Relaxed structures: I4/mcm Hf2Si(101) on P63/mmc WSe2(0001)

4 cells of Hf2Si(101) on 12 of WSe2(0001), with [010] along [11-20]; the film is strained by +2.9% and +0.9% in the plane and −0.7% along its normal. The learned potential PET-MAD placed the film on the substrate, for up to three pairs of terminations. DFT then relaxed up to 6 Å on each side of the interface, with the rest of the substrate held and the rest of the film rigid, and the same atoms of each slab alone.

The interface (48 Hf, 96 Se, 24 Si and 48 W atoms), relaxed in r2SCAN+rVV10:
216
Lattice="-6.5986 0 0 0 -17.1438 0 0 0 50.4" pbc="T T F"
Se -4.942 -16.198 7.169
Se -1.643 -16.198 7.169
Se -6.592 -13.341 7.169
Se -3.293 -13.341 7.169
Se -4.942 -10.484 7.169
Se -1.643 -10.484 7.169
Se -6.592 -7.626 7.169
Se -3.293 -7.626 7.169
Se -4.942 -4.769 7.169
Se -1.643 -4.769 7.169
Se -6.592 -1.912 7.169
Se -3.293 -1.912 7.169
W -6.595 -15.246 8.832
W -3.296 -15.246 8.832
W -4.945 -12.388 8.832
W -1.646 -12.388 8.832
W -6.595 -9.531 8.832
W -3.296 -9.531 8.832
W -4.945 -6.674 8.832
W -1.646 -6.674 8.832
W -6.595 -3.816 8.832
W -3.296 -3.816 8.832
W -4.945 -0.959 8.832
W -1.646 -0.959 8.832
Se -4.945 -16.198 10.493
Se -1.646 -16.198 10.493
Se -6.595 -13.341 10.493
Se -3.296 -13.341 10.493
Se -4.945 -10.484 10.493
Se -1.646 -10.484 10.493
Se -6.595 -7.627 10.493
Se -3.296 -7.627 10.493
Se -4.945 -4.769 10.493
Se -1.646 -4.769 10.493
Se -6.595 -1.912 10.493
Se -3.296 -1.912 10.493
Se -3.299 -15.239 13.809
Se 0 -15.239 13.809
Se -4.949 -12.382 13.809
Se -1.65 -12.382 13.809
Se -3.299 -9.524 13.809
Se 0 -9.524 13.809
Se -4.949 -6.667 13.809
Se -1.65 -6.667 13.809
Se -3.299 -3.81 13.809
Se 0 -3.81 13.809
Se -4.949 -0.952 13.809
Se -1.65 -0.952 13.809
W -4.949 -16.191 15.475
W -1.65 -16.191 15.475
W -3.299 -13.334 15.475
W 0 -13.334 15.475
W -4.949 -10.477 15.475
W -1.65 -10.477 15.475
W -3.299 -7.619 15.475
W 0 -7.619 15.475
W -4.949 -4.762 15.475
W -1.65 -4.762 15.475
W -3.299 -1.905 15.475
W 0 -1.905 15.475
Se -3.299 -15.239 17.141
Se 0 -15.239 17.141
Se -4.949 -12.382 17.141
Se -1.65 -12.382 17.141
Se -3.299 -9.524 17.141
Se 0 -9.524 17.141
Se -4.949 -6.667 17.141
Se -1.65 -6.667 17.141
Se -3.299 -3.81 17.141
Se 0 -3.81 17.141
Se -4.949 -0.952 17.141
Se -1.65 -0.952 17.141
Se -4.949 -16.191 20.35
Se -1.65 -16.191 20.35
Se -3.299 -13.334 20.35
Se 0 -13.334 20.35
Se -4.949 -10.477 20.35
Se -1.65 -10.477 20.35
Se -3.299 -7.619 20.35
Se 0 -7.619 20.35
Se -4.949 -4.762 20.35
Se -1.65 -4.762 20.35
Se -3.299 -1.905 20.35
Se 0 -1.905 20.35
W -3.299 -15.239 22.017
W 0 -15.239 22.017
W -4.949 -12.382 22.017
W -1.65 -12.382 22.017
W -3.299 -9.524 22.017
W 0 -9.524 22.017
W -4.949 -6.667 22.017
W -1.65 -6.667 22.017
W -3.299 -3.81 22.017
W 0 -3.81 22.017
W -4.949 -0.952 22.017
W -1.65 -0.952 22.017
Se -4.949 -16.191 23.683
Se -1.65 -16.191 23.683
Se -3.299 -13.334 23.683
Se 0 -13.334 23.683
Se -4.949 -10.477 23.683
Se -1.65 -10.477 23.683
Se -3.299 -7.619 23.683
Se 0 -7.619 23.683
Se -4.949 -4.762 23.683
Se -1.65 -4.762 23.683
Se -3.299 -1.905 23.683
Se 0 -1.905 23.683
Se -3.346 -15.292 26.876
Se -0.101 -9.566 26.869
Se -5.042 -6.73 26.917
Se -1.741 -6.725 26.897
Se -0.052 -3.859 26.923
Se -3.333 -3.832 26.892
Se -4.986 -1.016 26.938
Se -0.03 -15.259 26.952
Se -5.049 -12.398 26.976
Se -1.728 -12.401 26.963
Se -1.696 -1.018 26.968
Se -3.396 -9.629 27.051
W -4.946 -16.251 28.589
W -1.717 -16.205 28.577
W -3.379 -13.423 28.574
W -0.096 -13.355 28.632
W -0.125 -7.711 28.576
W -3.379 -7.615 28.591
W -4.955 -4.798 28.551
W -1.737 -4.826 28.575
W -3.377 -1.993 28.625
W -0.01 -1.966 28.613
W -5.222 -10.505 28.663
W -1.584 -10.518 28.666
Se -3.34 -15.281 30.234
Se -3.419 -9.579 30.194
Se -5.081 -6.697 30.232
Se -0.043 -3.924 30.22
Se -1.675 -0.979 30.232
Se -0.024 -15.317 30.279
Se -4.998 -12.463 30.335
Se -1.802 -12.473 30.345
Se -1.727 -6.706 30.269
Se -3.343 -3.897 30.356
Se -5.01 -0.969 30.36
Se -0.102 -9.454 30.508
Hf -6.086 -13.866 32.589
Hf -5.915 -5.264 32.621
Hf -2.611 -9.591 32.731
Hf -2.808 -1.153 32.673
Si -3.706 -15.607 32.99
Si -3.642 -7.003 33.039
Si -0.461 -2.68 33.046
Si -0.316 -11.28 33.078
Hf -2.56 -12.906 33.34
Hf -5.887 -8.672 33.367
Hf -2.678 -4.363 33.356
Hf -5.928 -0.112 33.366
Hf -1.419 -15.492 34.557
Hf -4.645 -11.21 34.584
Hf -1.367 -6.935 34.562
Hf -4.747 -2.661 34.588
Si -0.365 -12.857 34.987
Si -3.673 -8.555 35.005
Si -0.43 -4.284 34.962
Si -3.716 -0.004 34.984
Hf -4.721 -14.5 35.295
Hf -4.742 -5.925 35.327
Hf -1.397 -10.218 35.366
Hf -1.457 -1.635 35.357
Hf -2.635 -12.876 36.607
Hf -5.927 -8.579 36.626
Hf -2.655 -4.299 36.616
Hf -5.955 -0.004 36.611
Si -0.384 -14.529 36.979
Si -3.679 -10.239 37
Si -0.397 -5.957 36.987
Si -3.706 -1.668 36.995
Hf -2.643 -16.191 37.358
Hf -5.93 -11.911 37.371
Hf -2.635 -7.62 37.382
Hf -5.951 -3.344 37.373
Hf -4.705 -14.506 38.605
Hf -1.405 -10.22 38.605
Hf -4.705 -5.934 38.605
Hf -1.405 -1.648 38.605
Si -0.363 -16.163 39.007
Si -3.662 -11.877 39.007
Si -0.363 -7.592 39.007
Si -3.662 -3.306 39.007
Hf -1.41 -13.542 39.379
Hf -4.709 -9.256 39.379
Hf -1.41 -4.97 39.379
Hf -4.709 -0.684 39.379
Hf -2.628 -16.175 40.648
Hf -5.928 -11.889 40.648
Hf -2.628 -7.603 40.648
Hf -5.928 -3.317 40.648
Si -3.666 -13.535 40.995
Si -0.367 -9.249 40.995
Si -3.666 -4.963 40.995
Si -0.367 -0.677 40.995
Hf -5.937 -15.188 41.436
Hf -2.638 -10.902 41.436
Hf -5.937 -6.616 41.436
Hf -2.638 -2.33 41.436
Hf -1.407 -13.436 42.561
Hf -4.707 -9.15 42.561
Hf -1.407 -4.864 42.561
Hf -4.707 -0.578 42.561
Si -3.598 -15.159 43.104
Si -0.299 -10.873 43.104
Si -3.598 -6.587 43.104
Si -0.299 -2.301 43.104
Hf -1.454 -16.866 43.26
Hf -4.754 -12.58 43.26
Hf -1.454 -8.294 43.26
Hf -4.754 -4.008 43.26

The strained slab of I4/mcm Hf2Si(101) alone (48 Hf and 24 Si atoms), relaxed in r2SCAN+rVV10:
72
Lattice="-6.5986 0 0 0 -17.1438 0 0 0 24" pbc="T T F"
Hf -6.077 -13.972 6.732
Hf -2.777 -9.686 6.732
Hf -6.076 -5.399 6.732
Hf -2.777 -1.114 6.732
Si -3.808 -15.613 6.9
Si -0.508 -11.327 6.9
Si -3.808 -7.04 6.9
Si -0.508 -2.755 6.9
Hf -2.728 -13.012 7.427
Hf -6.027 -8.726 7.426
Hf -2.728 -4.441 7.426
Hf -6.027 -0.154 7.427
Hf -1.503 -15.568 8.551
Hf -4.802 -11.282 8.551
Hf -1.502 -6.996 8.551
Hf -4.802 -2.71 8.551
Si -0.49 -12.92 8.986
Si -3.79 -8.635 8.986
Si -0.49 -4.349 8.986
Si -3.79 -0.063 8.986
Hf -4.826 -14.571 9.334
Hf -1.526 -10.285 9.334
Hf -4.826 -5.999 9.334
Hf -1.527 -1.713 9.334
Hf -2.739 -12.932 10.616
Hf -6.039 -8.646 10.616
Hf -2.739 -4.36 10.616
Hf -6.039 -0.074 10.616
Si -0.49 -14.588 10.982
Si -3.79 -10.302 10.982
Si -0.49 -6.016 10.982
Si -3.79 -1.731 10.982
Hf -2.739 -16.265 11.374
Hf -6.038 -11.979 11.374
Hf -2.739 -7.693 11.374
Hf -6.038 -3.407 11.374
Hf -4.804 -14.577 12.606
Hf -1.505 -10.291 12.606
Hf -4.804 -6.005 12.606
Hf -1.505 -1.719 12.606
Si -0.463 -16.234 13.008
Si -3.762 -11.948 13.008
Si -0.463 -7.662 13.008
Si -3.762 -3.376 13.008
Hf -1.509 -13.612 13.38
Hf -4.809 -9.326 13.38
Hf -1.509 -5.04 13.38
Hf -4.809 -0.754 13.38
Hf -2.728 -16.245 14.649
Hf -6.027 -11.959 14.649
Hf -2.728 -7.673 14.649
Hf -6.027 -3.387 14.649
Si -3.766 -13.605 14.996
Si -0.467 -9.319 14.996
Si -3.766 -5.033 14.996
Si -0.467 -0.747 14.996
Hf -6.037 -15.258 15.437
Hf -2.738 -10.972 15.437
Hf -6.037 -6.686 15.437
Hf -2.738 -2.401 15.437
Hf -1.507 -13.507 16.562
Hf -4.806 -9.221 16.562
Hf -1.507 -4.935 16.562
Hf -4.806 -0.649 16.562
Si -3.698 -15.229 17.105
Si -0.398 -10.943 17.105
Si -3.698 -6.657 17.105
Si -0.398 -2.371 17.105
Hf -1.554 -16.936 17.261
Hf -4.853 -12.651 17.261
Hf -1.554 -8.365 17.261
Hf -4.853 -4.079 17.261
